Relaxed point defects in Hf2N2S (P-3m1)

Each is one defect in a periodic cell, named by the atoms that it adds and removes. Nearby atoms may have rearranged, and its site needn't be the most stable one. Unless it was free, the lattice is the bulk crystal's, which may come from another functional.

N in place of one Hf atom (Hf23N25S12, charge -1), loosely relaxed in r2SCAN:
60
Lattice="7.1577 0 -6.4179 -3.5789 6.1988 -6.4179 3.5789 6.1988 6.4179" pbc="T T T"
N 3.472 8.193 -8.921
N 5.33 5.098 -8.764
N 1.784 5.189 -8.805
Hf 5.425 7.192 -8.435
Hf 3.57 4.084 -8.311
Hf 1.696 7.155 -8.115
S 5.267 3.125 -6.46
S 5.299 9.257 -6.503
S -0.019 6.152 -6.442
S 3.554 6.207 -6.444
Hf 5.408 11.328 -4.55
Hf 3.577 2.106 -4.527
Hf -1.799 5.154 -4.508
Hf 1.76 5.173 -4.486
Hf 5.366 5.15 -4.525
Hf 7.146 8.221 -4.517
Hf -0.016 8.282 -4.507
Hf 3.572 8.265 -4.54
N -0.004 4.117 -4.062
N 3.528 4.111 -4.071
N 7.141 4.337 -4.056
N 1.787 7.239 -4.094
N 5.339 7.222 -4.096
N 3.609 10.335 -4.106
N 7.111 10.273 -4.092
N -1.588 7.101 -4.038
N 5.555 1.107 -3.897
N 6.704 1.772 -3.848
N 3.621 2.025 -2.381
N 1.768 5.188 -2.354
N 7.134 8.216 -2.362
N 3.568 8.278 -2.378
N 1.822 11.39 -2.376
N -0.004 2.059 -2.349
N 5.311 5.171 -2.332
N 8.959 5.185 -2.346
N 0.027 8.319 -2.346
Hf 7.148 4.177 -2.034
Hf 1.776 1.052 -1.888
Hf -0.011 4.111 -1.875
Hf 3.537 4.116 -1.89
Hf 5.333 7.227 -1.93
Hf 8.955 7.235 -1.887
Hf 1.778 7.252 -1.923
Hf 3.577 10.331 -1.943
Hf 0.008 10.374 -1.902
S 1.865 3.122 -0.074
S -0.019 6.219 -0.062
S 5.396 3.1 -0.027
S 3.596 6.225 -0.01
S 1.804 9.286 -0.018
S 5.343 9.299 -0.023
S 0.005 12.304 -0.044
S 7.2 6.229 0.063
Hf 1.776 5.165 1.898
Hf 5.376 5.19 1.901
Hf 3.571 8.269 1.904
N 3.601 4.173 2.338
N 1.79 7.241 2.34
N 5.382 7.273 2.34

N in place of one Hf atom (Hf23N25S12, charge -3), loosely relaxed in r2SCAN:
60
Lattice="7.1577 0 -6.4179 -3.5789 6.1988 -6.4179 3.5789 6.1988 6.4179" pbc="T T T"
N 3.57 8.353 -8.91
N 1.835 5.054 -8.765
N 5.386 5.16 -8.782
Hf 1.766 7.171 -8.462
Hf 5.377 7.255 -8.519
Hf 3.632 4.088 -8.334
S 5.305 3.122 -6.477
S 0.054 6.172 -6.493
S 3.584 6.256 -6.52
S 5.365 9.267 -6.444
Hf 3.592 8.236 -4.554
Hf 3.632 2.044 -4.508
Hf 5.378 5.099 -4.48
Hf -1.767 5.172 -4.536
Hf 1.773 5.167 -4.522
Hf 7.183 8.21 -4.507
Hf 0.012 8.272 -4.547
Hf 5.395 11.29 -4.53
N 5.131 0.795 -4.06
N 0.012 4.105 -4.082
N 3.542 4.168 -4.093
N -1.576 7.137 -4.109
N 1.807 7.228 -4.106
N 5.366 7.193 -4.104
N 3.584 10.281 -4.1
N 7.215 10.26 -4.085
N 7.233 4.071 -4.037
N 6.466 3.003 -3.488
N 3.575 2.087 -2.357
N 1.759 5.19 -2.366
N 3.581 8.245 -2.381
N 7.169 8.211 -2.364
N 1.85 11.37 -2.366
N 0.014 2.062 -2.345
N 5.31 5.219 -2.338
N 8.989 5.157 -2.315
N 0.038 8.299 -2.349
Hf 1.802 1.044 -1.886
Hf 0 4.121 -1.888
Hf 3.559 4.135 -1.913
Hf 1.793 7.239 -1.932
Hf 5.365 7.229 -1.923
Hf 8.981 7.218 -1.879
Hf 3.612 10.302 -1.932
Hf 0.039 10.365 -1.887
Hf 7.135 4.191 -1.838
S 1.885 3.137 -0.075
S 0.037 12.311 -0.053
S 5.387 3.112 -0.023
S 0.022 6.155 0.04
S 3.581 6.216 -0.005
S 7.126 6.195 -0.044
S 1.822 9.258 -0.026
S 5.353 9.277 -0.011
Hf 1.799 5.107 1.946
Hf 5.403 5.172 1.915
Hf 3.596 8.247 1.91
N 5.376 7.236 2.345
N 3.617 4.164 2.352
N 1.82 7.209 2.36

N in place of one Hf atom (Hf23N25S12, charge -5), loosely relaxed in r2SCAN:
60
Lattice="7.1577 0 -6.4179 -3.5789 6.1988 -6.4179 3.5789 6.1988 6.4179" pbc="T T T"
N 3.058 6.616 -10.159
N 5.306 5.209 -8.785
N 1.724 5.012 -8.724
Hf 5.31 7.335 -8.532
N 3.622 8.472 -8.502
Hf 3.568 4.107 -8.364
Hf 1.956 7.208 -8.407
S 5.285 3.164 -6.516
S 0.032 6.19 -6.478
S 3.531 6.186 -6.412
S 5.43 9.32 -6.332
Hf 3.696 2.026 -4.471
Hf 1.738 5.176 -4.523
Hf 5.331 5.163 -4.519
Hf -1.887 5.29 -4.518
Hf 7.146 8.209 -4.511
Hf 0.045 8.338 -4.542
Hf 3.565 8.28 -4.548
Hf 5.429 11.304 -4.514
N 5.442 1.034 -4.125
N 3.508 4.106 -4.083
N -0.065 4.163 -4.091
N 7.122 4.43 -4.061
N -1.501 7.209 -4.108
N 1.797 7.238 -4.091
N 5.325 7.224 -4.086
N 7.196 10.192 -4.067
N 3.533 10.299 -4.074
N 0.02 2.111 -2.355
N 1.733 5.197 -2.377
N 3.556 8.247 -2.368
N 1.81 11.421 -2.371
N 3.644 2.063 -2.342
N 5.24 5.187 -2.34
N 8.973 5.213 -2.34
N 7.131 8.188 -2.347
N 0.034 8.37 -2.348
Hf 7.125 4.229 -1.99
Hf 1.824 1.07 -1.898
Hf 3.515 4.109 -1.92
Hf -0.059 4.176 -1.918
Hf 5.32 7.223 -1.922
Hf 1.747 7.264 -1.931
Hf 8.975 7.255 -1.892
Hf 3.546 10.315 -1.916
Hf 0.014 10.412 -1.912
S 1.84 3.178 -0.075
S -0.016 6.252 -0.074
S 5.341 3.162 0.044
S 7.151 6.202 0.001
S 3.565 6.252 -0.005
S 1.81 9.292 -0.027
S 5.336 9.259 0.01
Hf 1.76 5.193 1.9
Hf 5.381 5.198 1.914
Hf 3.596 8.305 1.91
N 3.586 4.222 2.347
N 1.823 7.266 2.345
N 5.389 7.274 2.353
S 3.614 6.145 6.29

N in place of one Hf atom (Hf23N25S12, charge -2, atomic moments summing to 0.7 μB), loosely relaxed in r2SCAN:
60
Lattice="7.1577 0 -6.4179 -3.5789 6.1988 -6.4179 3.5789 6.1988 6.4179" pbc="T T T"
N 3.511 8.41 -8.949
N 1.825 5.052 -8.755
N 5.381 5.169 -8.78
Hf 5.376 7.262 -8.515
Hf 1.73 7.155 -8.431
Hf 3.628 4.087 -8.333
S 5.3 3.125 -6.481
S 0.036 6.177 -6.48
S 3.581 6.265 -6.532
S 5.353 9.256 -6.463
Hf 3.628 2.052 -4.492
Hf 5.375 5.094 -4.508
Hf -1.778 5.177 -4.533
Hf 1.77 5.172 -4.519
Hf 3.587 8.229 -4.546
Hf 7.187 8.213 -4.51
Hf -0.007 8.268 -4.541
Hf 5.388 11.296 -4.516
N 0.007 4.115 -4.082
N 3.551 4.181 -4.087
N -1.619 7.152 -4.1
N 1.796 7.231 -4.103
N 5.368 7.176 -4.106
N 3.586 10.275 -4.092
N 7.205 10.26 -4.086
N 5.129 0.804 -4.034
N 7.252 4.038 -4.025
N 6.539 2.943 -3.63
N 1.765 5.187 -2.364
N 5.389 5.166 -2.356
N 3.588 8.231 -2.378
N 7.164 8.205 -2.368
N 1.841 11.365 -2.358
N 0.019 2.071 -2.346
N 3.568 2.103 -2.344
N 8.963 5.174 -2.335
N 0.03 8.294 -2.348
Hf 1.796 1.042 -1.879
Hf -0.001 4.128 -1.891
Hf 3.562 4.142 -1.902
Hf 1.791 7.236 -1.93
Hf 5.372 7.214 -1.932
Hf 8.987 7.236 -1.879
Hf 3.605 10.29 -1.923
Hf 0.033 10.362 -1.885
Hf 7.178 4.231 -1.77
S 1.885 3.152 -0.061
S 0.015 12.308 -0.061
S 5.403 3.112 -0.02
S 0.025 6.152 0.041
S 3.601 6.205 -0.015
S 7.139 6.193 -0.033
S 1.813 9.253 -0.03
S 5.357 9.268 -0.008
Hf 1.837 5.119 1.922
Hf 5.411 5.171 1.926
Hf 3.603 8.257 1.91
N 3.616 4.164 2.355
N 1.829 7.208 2.352
N 5.38 7.234 2.352

N in place of one Hf atom (Hf23N25S12, charge -4, atomic moments summing to 0.7 μB), loosely relaxed in r2SCAN:
60
Lattice="7.1577 0 -6.4179 -3.5789 6.1988 -6.4179 3.5789 6.1988 6.4179" pbc="T T T"
N 2.986 6.661 -10.161
N 1.768 5.092 -8.771
N 5.304 5.18 -8.773
Hf 5.325 7.316 -8.497
N 3.633 8.465 -8.504
Hf 3.568 4.09 -8.35
Hf 1.947 7.265 -8.345
S 5.284 3.149 -6.495
S 0.042 6.199 -6.473
S 3.532 6.191 -6.409
S 5.431 9.302 -6.34
Hf 5.437 11.278 -4.585
Hf 3.648 2.066 -4.486
Hf -1.849 5.237 -4.505
Hf 1.74 5.188 -4.516
Hf 5.336 5.162 -4.517
Hf 7.144 8.205 -4.513
Hf 0.01 8.319 -4.533
Hf 3.564 8.281 -4.544
N 5.416 1.045 -4.129
N 3.498 4.106 -4.082
N -0.046 4.155 -4.08
N 7.128 4.431 -4.06
N -1.562 7.185 -4.091
N 1.787 7.249 -4.085
N 5.321 7.223 -4.086
N 7.192 10.197 -4.073
N 3.564 10.322 -4.088
N 0.017 2.102 -2.351
N 3.638 2.05 -2.355
N 1.741 5.205 -2.37
N 3.559 8.273 -2.373
N 1.828 11.415 -2.377
N 5.238 5.181 -2.343
N 8.983 5.206 -2.341
N 7.131 8.186 -2.35
N 0.021 8.36 -2.35
Hf 7.13 4.229 -1.995
Hf 1.821 1.067 -1.895
Hf 3.512 4.115 -1.911
Hf -0.048 4.166 -1.9
Hf 5.316 7.222 -1.926
Hf 8.972 7.248 -1.894
Hf 1.752 7.273 -1.929
Hf 3.581 10.342 -1.931
Hf 0.022 10.404 -1.915
S 1.837 3.168 -0.074
S -0.012 6.248 -0.071
S 0.037 12.325 -0.106
S 5.333 3.145 0.042
S 7.147 6.199 -0.009
S 3.572 6.252 -0.006
S 1.824 9.3 -0.031
S 5.34 9.276 -0.008
Hf 1.766 5.191 1.9
Hf 5.38 5.194 1.905
Hf 3.59 8.298 1.909
N 3.594 4.208 2.343
N 1.821 7.263 2.345
N 5.388 7.278 2.346

S in place of one Hf atom (Hf23N24S13, charge +2), loosely relaxed in r2SCAN:
60
Lattice="7.1577 0 -6.4179 -3.5789 6.1988 -6.4179 3.5789 6.1988 6.4179" pbc="T T T"
N 1.783 5.262 -8.805
N 5.368 5.258 -8.831
N 3.585 8.267 -8.595
Hf 3.59 4.129 -8.321
Hf 1.747 7.218 -8.153
Hf 5.41 7.2 -8.148
S 5.281 3.167 -6.54
S 7.14 6.117 -6.37
S -0.064 6.25 -6.367
S 3.564 6.191 -6.391
S 1.793 9.313 -6.388
S 5.379 9.286 -6.39
Hf 3.65 2.121 -4.547
Hf 5.362 5.073 -4.528
Hf -1.871 5.193 -4.55
Hf 1.745 5.186 -4.52
Hf 7.168 8.216 -4.521
Hf -0.074 8.318 -4.53
Hf 3.582 8.266 -4.514
Hf 5.453 11.402 -4.529
N 5.781 1.273 -4.059
N 7.162 3.663 -4.065
N -0.061 4.148 -4.11
N 3.569 4.133 -4.082
N 5.362 7.166 -4.096
N 1.74 7.272 -4.097
N -2.199 7.462 -4.071
N 7.16 10.319 -4.083
N 3.641 10.356 -4.097
S 7.165 2.066 -3.801
N 3.66 2.021 -2.413
N 0.001 2.065 -2.401
N 5.453 5.125 -2.382
N 8.872 5.118 -2.414
N 1.779 5.176 -2.387
N -0.076 8.213 -2.389
N 3.579 8.266 -2.385
N 7.156 8.253 -2.386
N 1.803 11.37 -2.387
Hf 1.785 7.236 -1.955
Hf 5.368 7.226 -1.952
Hf 3.586 10.333 -1.952
Hf 1.79 1.051 -1.94
Hf -0.013 4.121 -1.942
Hf 3.573 4.128 -1.901
Hf 8.964 7.224 -1.941
Hf 0 10.34 -1.901
Hf 7.171 4.181 -1.733
S 1.899 3.144 -0.125
S -0.017 12.284 -0.123
S 3.611 6.191 -0.044
S 1.765 9.274 -0.048
S 5.358 9.33 -0.048
S 7.241 6.228 0.051
Hf 1.807 5.077 1.868
Hf 5.41 5.2 1.899
Hf 3.579 8.264 1.866
N 3.592 4.139 2.336
N 1.805 7.164 2.306
N 5.418 7.281 2.307

S in place of one Hf atom (Hf23N24S13, charge -2), loosely relaxed in r2SCAN:
60
Lattice="7.1577 0 -6.4179 -3.5789 6.1988 -6.4179 3.5789 6.1988 6.4179" pbc="T T T"
S 3.359 7.515 -10.518
N 3.563 8.126 -8.875
N 5.343 5.139 -8.75
N 1.812 5.178 -8.775
Hf 5.481 7.21 -8.371
Hf 3.588 4.095 -8.311
Hf 1.707 7.204 -8.239
S 5.264 3.133 -6.476
S 0.021 6.186 -6.459
S 1.84 9.284 -6.473
S 5.342 9.256 -6.49
S 3.553 6.201 -6.425
Hf 3.526 2.124 -4.536
Hf 5.358 5.138 -4.527
Hf -1.814 5.195 -4.477
Hf 1.758 5.192 -4.498
Hf 7.154 8.222 -4.513
Hf 0.066 8.307 -4.511
Hf 3.612 8.274 -4.54
Hf 5.434 11.38 -4.498
N -0.022 4.134 -4.065
N 3.515 4.139 -4.068
N 7.137 4.307 -4.071
N 5.359 7.21 -4.093
N 1.839 7.253 -4.087
N 7.149 10.249 -4.079
N 3.625 10.346 -4.101
N 5.258 1.09 -4.048
N -1.467 7.146 -4.008
N 3.547 2.061 -2.354
N 1.751 5.2 -2.358
N 8.951 5.16 -2.356
N 7.141 8.216 -2.357
N 3.608 8.288 -2.373
N 1.845 11.388 -2.374
N -0.021 2.074 -2.346
N 5.314 5.151 -2.345
N 0.097 8.343 -2.331
Hf 7.145 4.134 -2.053
Hf 1.763 1.053 -1.886
Hf -0.015 4.12 -1.878
Hf 3.523 4.129 -1.896
Hf 5.358 7.206 -1.923
Hf 8.944 7.221 -1.892
Hf 1.822 7.262 -1.916
Hf 3.601 10.339 -1.933
Hf 0.027 10.378 -1.921
S 1.86 3.145 -0.06
S 0.007 6.221 -0.052
S 0.01 12.288 -0.111
S 3.592 6.228 -0.028
S 7.153 6.204 -0.002
S 1.824 9.302 -0.005
S 5.337 9.303 -0.012
Hf 1.768 5.148 1.893
Hf 5.397 5.199 1.902
Hf 3.551 8.279 1.908
N 3.618 4.193 2.329
N 1.791 7.226 2.341
N 5.336 7.255 2.342

S in place of one Hf atom (Hf23N24S13, charge -4), loosely relaxed in r2SCAN:
60
Lattice="7.1577 0 -6.4179 -3.5789 6.1988 -6.4179 3.5789 6.1988 6.4179" pbc="T T T"
S 3.849 7.177 -10.564
N 1.868 5.103 -8.768
N 5.376 5.157 -8.788
Hf 1.842 7.257 -8.425
Hf 5.253 7.296 -8.394
Hf 3.637 4.078 -8.34
N 3.523 8.492 -8.349
S 5.298 3.115 -6.482
S 0.049 6.188 -6.482
S 3.569 6.18 -6.425
S 5.464 9.293 -6.351
Hf 3.585 8.286 -4.554
Hf 3.565 2.062 -4.513
Hf -1.819 5.125 -4.542
Hf 1.759 5.178 -4.517
Hf 5.331 5.151 -4.514
Hf 7.143 8.194 -4.516
Hf 0.051 8.349 -4.533
Hf 5.46 11.344 -4.498
N 5.14 0.915 -4.058
N -0.002 4.118 -4.081
N 3.5 4.126 -4.075
N 7.111 4.393 -4.053
N -1.577 7.197 -4.119
N 1.802 7.246 -4.095
N 5.324 7.222 -4.084
N 7.219 10.197 -4.081
N 3.636 10.336 -4.097
N 0.005 2.083 -2.359
N 1.736 5.211 -2.367
N 8.975 5.173 -2.362
N 7.136 8.189 -2.358
N -0.002 8.307 -2.368
N 3.557 8.285 -2.38
N 1.869 11.363 -2.393
N 3.569 2.09 -2.329
N 5.229 5.188 -2.339
Hf 7.109 4.245 -1.971
Hf 1.791 1.033 -1.9
Hf -0.024 4.141 -1.891
Hf 3.498 4.132 -1.899
Hf 5.322 7.222 -1.926
Hf 8.97 7.217 -1.903
Hf 1.753 7.264 -1.935
Hf 3.633 10.341 -1.939
Hf 0.018 10.37 -1.948
S 0.039 12.249 -0.249
S -0.028 6.247 -0.065
S 1.825 3.162 -0.049
S 7.122 6.199 -0.047
S 3.552 6.251 -0.017
S 1.841 9.296 -0.025
S 5.339 9.278 -0.016
S 5.307 3.164 0.104
Hf 1.744 5.162 1.899
Hf 5.411 5.174 1.899
Hf 3.576 8.265 1.901
N 3.6 4.201 2.339
N 1.808 7.235 2.338
N 5.349 7.236 2.342

S in place of one Hf atom (Hf23N24S13, charge +1, atomic moments summing to 0.7 μB), loosely relaxed in r2SCAN:
60
Lattice="7.1577 0 -6.4179 -3.5789 6.1988 -6.4179 3.5789 6.1988 6.4179" pbc="T T T"
N 1.781 5.223 -8.791
N 5.375 5.214 -8.806
N 3.585 8.269 -8.747
Hf 3.591 4.125 -8.318
Hf 1.757 7.218 -8.214
Hf 5.403 7.204 -8.214
S 5.288 3.159 -6.511
S 7.155 6.144 -6.385
S -0.046 6.226 -6.385
S 3.564 6.214 -6.428
S 1.814 9.301 -6.425
S 5.358 9.275 -6.428
Hf 3.638 2.105 -4.531
Hf 5.372 5.095 -4.518
Hf -1.848 5.19 -4.532
Hf 1.758 5.178 -4.516
Hf 7.167 8.229 -4.517
Hf -0.064 8.298 -4.518
Hf 3.58 8.265 -4.518
Hf 5.432 11.401 -4.52
N -0.04 4.142 -4.096
N 3.571 4.136 -4.082
N 5.363 7.186 -4.095
N 1.754 7.259 -4.096
N 3.625 10.348 -4.097
N 7.156 10.319 -4.084
N 5.624 1.18 -4.024
S 7.158 2.063 -3.991
N 7.158 3.858 -4.021
N -2.034 7.362 -4.022
N 3.625 2.034 -2.39
N 0.002 2.064 -2.382
N 8.902 5.145 -2.389
N 1.782 5.174 -2.376
N 5.417 5.151 -2.367
N -0.04 8.229 -2.372
N 3.578 8.268 -2.379
N 7.155 8.255 -2.376
N 1.8 11.368 -2.378
Hf 1.784 1.045 -1.922
Hf -0.004 4.116 -1.92
Hf 3.569 4.127 -1.898
Hf 1.791 7.234 -1.941
Hf 5.366 7.234 -1.94
Hf 8.963 7.234 -1.92
Hf 0.001 10.343 -1.9
Hf 3.581 10.332 -1.941
Hf 7.165 4.176 -1.798
S 1.885 3.139 -0.093
S -0.011 12.293 -0.095
S 3.605 6.198 -0.029
S 7.212 6.226 0.035
S 1.775 9.278 -0.034
S 5.356 9.319 -0.033
Hf 1.798 5.098 1.887
Hf 5.398 5.19 1.902
Hf 3.581 8.264 1.883
N 3.593 4.135 2.333
N 1.8 7.187 2.322
N 5.405 7.263 2.321

S in place of one Hf atom (Hf23N24S13, charge -1, atomic moments summing to 0.8 μB), loosely relaxed in r2SCAN:
60
Lattice="7.1577 0 -6.4179 -3.5789 6.1988 -6.4179 3.5789 6.1988 6.4179" pbc="T T T"
N 3.564 8.201 -8.902
N 5.355 5.107 -8.762
N 1.789 5.18 -8.801
Hf 5.46 7.183 -8.37
Hf 3.581 4.097 -8.315
Hf 1.725 7.185 -8.217
S 5.267 3.135 -6.473
S 0.022 6.174 -6.453
S 3.563 6.215 -6.457
S 1.833 9.283 -6.469
S 5.33 9.259 -6.485
Hf 3.553 2.106 -4.533
Hf -1.776 5.143 -4.499
Hf 1.771 5.172 -4.497
Hf 5.368 5.156 -4.517
Hf 7.157 8.231 -4.513
Hf 0.015 8.277 -4.511
Hf 3.586 8.261 -4.539
Hf 5.391 11.322 -4.536
S 6.894 1.713 -4.137
N 0.007 4.111 -4.064
N 3.538 4.123 -4.073
N 1.809 7.236 -4.091
N 5.353 7.224 -4.093
N 3.598 10.328 -4.103
N 7.137 10.286 -4.086
N 5.378 1.055 -4.043
N 7.146 4.323 -4.04
N -1.569 7.113 -4.02
N 3.594 2.036 -2.373
N 1.77 5.184 -2.357
N 7.141 8.229 -2.363
N 3.583 8.278 -2.374
N 1.827 11.377 -2.372
N 0 2.055 -2.347
N 5.314 5.173 -2.336
N 8.97 5.179 -2.346
N 0.053 8.305 -2.341
Hf 7.153 4.189 -1.992
Hf 1.782 1.039 -1.887
Hf 0.001 4.104 -1.874
Hf 3.541 4.119 -1.895
Hf 1.803 7.244 -1.918
Hf 5.348 7.226 -1.922
Hf 8.954 7.235 -1.891
Hf 3.586 10.33 -1.931
Hf 0.02 10.358 -1.91
S 1.869 3.125 -0.064
S 0.015 12.289 -0.062
S 0 6.212 -0.047
S 3.593 6.22 -0.012
S 7.167 6.205 0.01
S 1.814 9.288 -0.01
S 5.347 9.299 -0.02
Hf 1.781 5.162 1.902
Hf 5.376 5.185 1.9
Hf 3.572 8.259 1.903
N 3.606 4.159 2.335
N 1.793 7.236 2.343
N 5.367 7.249 2.341

S in place of one Hf atom (Hf23N24S13, charge -3, atomic moments summing to 0.7 μB), loosely relaxed in r2SCAN:
60
Lattice="7.1577 0 -6.4179 -3.5789 6.1988 -6.4179 3.5789 6.1988 6.4179" pbc="T T T"
S 3.857 7.33 -10.661
N 1.851 5.124 -8.756
N 5.36 5.191 -8.781
N 3.564 8.343 -8.519
Hf 1.775 7.234 -8.398
Hf 3.621 4.087 -8.321
Hf 5.348 7.27 -8.319
S 5.293 3.123 -6.485
S 0.021 6.196 -6.456
S 3.568 6.18 -6.411
S 5.423 9.285 -6.392
Hf 0.07 8.352 -4.551
Hf 3.546 2.07 -4.515
Hf 5.341 5.14 -4.511
Hf -1.827 5.151 -4.513
Hf 1.761 5.177 -4.514
Hf 7.146 8.211 -4.508
Hf 3.596 8.275 -4.543
Hf 5.434 11.37 -4.489
N -0.025 4.129 -4.073
N 3.507 4.133 -4.071
N 7.129 4.359 -4.052
N 1.81 7.245 -4.094
N 5.339 7.214 -4.082
N -1.606 7.256 -4.1
N 7.201 10.228 -4.074
N 3.63 10.333 -4.093
N 5.121 0.934 -4.044
N -0.009 2.083 -2.352
N 1.733 5.205 -2.366
N 8.981 5.16 -2.36
N 7.135 8.206 -2.354
N 0.02 8.301 -2.371
N 3.571 8.278 -2.374
N 1.861 11.369 -2.383
N 3.541 2.093 -2.327
N 5.267 5.166 -2.34
Hf 7.131 4.191 -2.001
Hf 1.776 1.041 -1.896
Hf -0.028 4.139 -1.886
Hf 3.505 4.135 -1.899
Hf 5.337 7.21 -1.921
Hf 8.956 7.218 -1.896
Hf 1.775 7.256 -1.931
Hf 3.621 10.332 -1.931
Hf 0.031 10.359 -1.941
S 0.02 12.246 -0.198
S 1.838 3.169 -0.051
S -0.023 6.244 -0.058
S 7.127 6.187 -0.053
S 5.362 3.132 0.038
S 3.56 6.243 -0.02
S 1.824 9.297 -0.02
S 5.331 9.288 -0.01
Hf 1.758 5.156 1.9
Hf 5.415 5.183 1.899
Hf 3.562 8.27 1.906
N 3.62 4.189 2.328
N 1.796 7.231 2.342
N 5.334 7.237 2.343

Hf in place of one N atom (Hf25N23S12, charge +1), loosely relaxed in r2SCAN:
60
Lattice="7.1577 0 -6.4179 -3.5789 6.1988 -6.4179 3.5789 6.1988 6.4179" pbc="T T T"
N 5.395 4.994 -8.787
N 1.677 5.058 -8.772
Hf 3.595 8.256 -8.59
Hf 3.534 4.149 -8.351
Hf 5.831 6.92 -8.146
Hf 1.296 6.995 -8.134
S 3.547 6.31 -6.671
S 5.278 9.215 -6.661
S 1.78 3.123 -6.421
S 5.316 3.145 -6.428
S 7.139 12.328 -6.432
S -0.213 6.201 -6.265
Hf 7.163 2.064 -5.001
Hf 3.581 8.264 -4.597
Hf -1.84 5.18 -4.454
Hf 1.792 5.152 -4.543
Hf 7.162 8.262 -4.544
Hf 3.62 2.098 -4.448
Hf 5.457 5.126 -4.431
Hf -0.065 8.213 -4.444
Hf 5.356 11.445 -4.432
N 1.811 7.212 -4.158
N 5.361 7.249 -4.154
N 3.554 10.32 -4.151
N 0.012 4.132 -4.108
N 3.637 4.176 -4.111
N 7.09 10.348 -4.115
N 5.601 1.19 -3.802
N 7.19 3.85 -3.799
N -2.03 7.345 -3.816
N 0.002 2.075 -2.379
N 3.417 2.122 -2.366
N 1.839 5.136 -2.386
N 5.337 5.31 -2.353
N 9.076 5.294 -2.365
N 0.157 8.225 -2.363
N 3.578 8.262 -2.421
N 7.145 8.31 -2.387
N 1.743 11.333 -2.382
Hf 1.716 0.992 -1.962
Hf 0.071 4.1 -1.962
Hf 1.878 7.182 -1.964
Hf 5.361 7.335 -1.952
Hf 8.952 7.316 -1.964
Hf 3.487 10.275 -1.955
Hf 3.62 4.157 -1.93
Hf -0.011 10.278 -1.937
Hf 7.201 4.68 -1.712
S 5.485 3.063 -0.25
S 1.854 3.118 -0.011
S 3.603 6.19 -0.006
S 1.762 9.28 -0.007
S 0.093 6.013 0.167
S 7.264 6.375 0.169
Hf 5.359 5.17 1.877
Hf 3.581 8.267 1.858
Hf 1.796 5.116 1.966
N 3.587 4.067 2.306
N 5.36 7.216 2.316
N 1.789 7.251 2.312

Hf in place of one N atom (Hf25N23S12, charge +3, atomic moments summing to 1.7 μB), loosely relaxed in r2SCAN:
60
Lattice="7.1577 0 -6.4179 -3.5789 6.1988 -6.4179 3.5789 6.1988 6.4179" pbc="T T T"
N 5.42 5.006 -8.775
N 1.648 5.082 -8.76
Hf 3.581 8.263 -8.718
Hf 3.532 4.155 -8.339
Hf 5.814 6.914 -8.107
Hf 1.297 7.002 -8.111
S 3.544 6.339 -6.71
S 5.259 9.198 -6.708
S 1.79 3.135 -6.424
S 5.304 3.16 -6.436
S 7.134 12.313 -6.437
S -0.212 6.194 -6.275
Hf 7.155 2.065 -5.063
Hf 3.58 8.263 -4.591
Hf -1.845 5.171 -4.453
Hf 1.786 5.15 -4.527
Hf 7.173 8.266 -4.527
Hf 3.618 2.112 -4.45
Hf 5.466 5.127 -4.415
Hf -0.079 8.199 -4.419
Hf 5.352 11.46 -4.42
N 1.805 7.215 -4.163
N 5.37 7.25 -4.163
N 3.56 10.324 -4.165
N 0.007 4.124 -4.106
N 3.646 4.189 -4.093
N 7.079 10.357 -4.097
N 5.608 1.206 -3.802
N 7.188 3.839 -3.799
N -2.058 7.351 -3.799
N 0.003 2.064 -2.389
N 3.419 2.103 -2.36
N 1.823 5.144 -2.383
N 9.055 5.291 -2.355
N 3.577 8.264 -2.425
N 7.155 8.304 -2.384
N 1.753 11.338 -2.382
N 5.367 5.331 -2.336
N 0.144 8.182 -2.336
Hf 1.699 0.996 -1.964
Hf 0.075 4.066 -1.962
Hf 8.965 7.329 -1.961
Hf 3.622 4.161 -1.919
Hf 1.9 7.181 -1.944
Hf 5.353 7.354 -1.941
Hf -0.001 10.275 -1.919
Hf 3.48 10.259 -1.944
Hf 7.207 4.677 -1.686
S 5.504 3.053 -0.287
S 1.874 3.118 -0.013
S 3.607 6.175 -0.004
S 1.754 9.285 -0.005
S 0.106 6.016 0.143
S 7.264 6.385 0.146
Hf 3.581 8.261 1.838
Hf 5.357 5.172 1.889
Hf 1.811 5.108 1.97
N 3.593 4.047 2.328
N 1.79 7.237 2.312
N 5.368 7.22 2.313

Hf in place of one N atom (Hf25N23S12, charge +5, atomic moments summing to 1.6 μB), loosely relaxed in r2SCAN:
60
Lattice="7.1577 0 -6.4179 -3.5789 6.1988 -6.4179 3.5789 6.1988 6.4179" pbc="T T T"
Hf 3.563 8.212 -8.919
N 5.425 5.038 -8.754
N 1.617 5.127 -8.74
Hf 3.51 4.163 -8.332
Hf 5.833 6.891 -7.957
Hf 1.262 7.013 -8.016
S 3.548 6.375 -6.783
S 5.249 9.176 -6.757
S 1.796 3.148 -6.423
S 5.291 3.185 -6.44
S 7.127 12.328 -6.407
S -0.242 6.195 -6.249
Hf 7.156 2.137 -5.243
Hf 3.588 8.262 -4.579
Hf 1.778 5.139 -4.522
Hf 7.176 8.283 -4.515
Hf 3.597 2.121 -4.446
Hf 5.468 5.138 -4.4
Hf -1.86 5.17 -4.431
Hf -0.071 8.178 -4.379
Hf 5.335 11.486 -4.393
N 1.814 7.208 -4.163
N 5.383 7.25 -4.173
N 3.57 10.321 -4.169
N -0.008 4.125 -4.11
N 3.655 4.198 -4.099
N 7.055 10.387 -4.083
N 5.606 1.27 -3.787
N 7.199 3.819 -3.82
N -2.095 7.375 -3.756
N -0.013 2.057 -2.389
N 3.411 2.096 -2.353
N 1.829 5.129 -2.381
N 3.591 8.258 -2.421
N 7.159 8.326 -2.382
N 1.754 11.334 -2.383
N 5.401 5.325 -2.335
N 9.069 5.269 -2.345
N 0.126 8.127 -2.31
Hf 1.686 0.988 -1.99
Hf 0.074 4.06 -1.994
Hf 8.952 7.316 -1.971
Hf 3.631 4.171 -1.922
Hf 1.92 7.168 -1.94
Hf 5.368 7.352 -1.928
Hf 0.021 10.256 -1.906
Hf 3.477 10.25 -1.937
Hf 7.223 4.654 -1.664
S 5.531 3.046 -0.331
S 1.906 3.119 -0.008
S 3.612 6.158 -0.003
S 1.74 9.285 -0.001
S 0.149 5.993 0.14
S 7.267 6.39 0.136
Hf 3.569 8.254 1.828
Hf 5.36 5.166 1.887
Hf 1.844 5.102 1.984
N 3.609 4.014 2.338
N 1.776 7.22 2.311
N 5.357 7.219 2.305
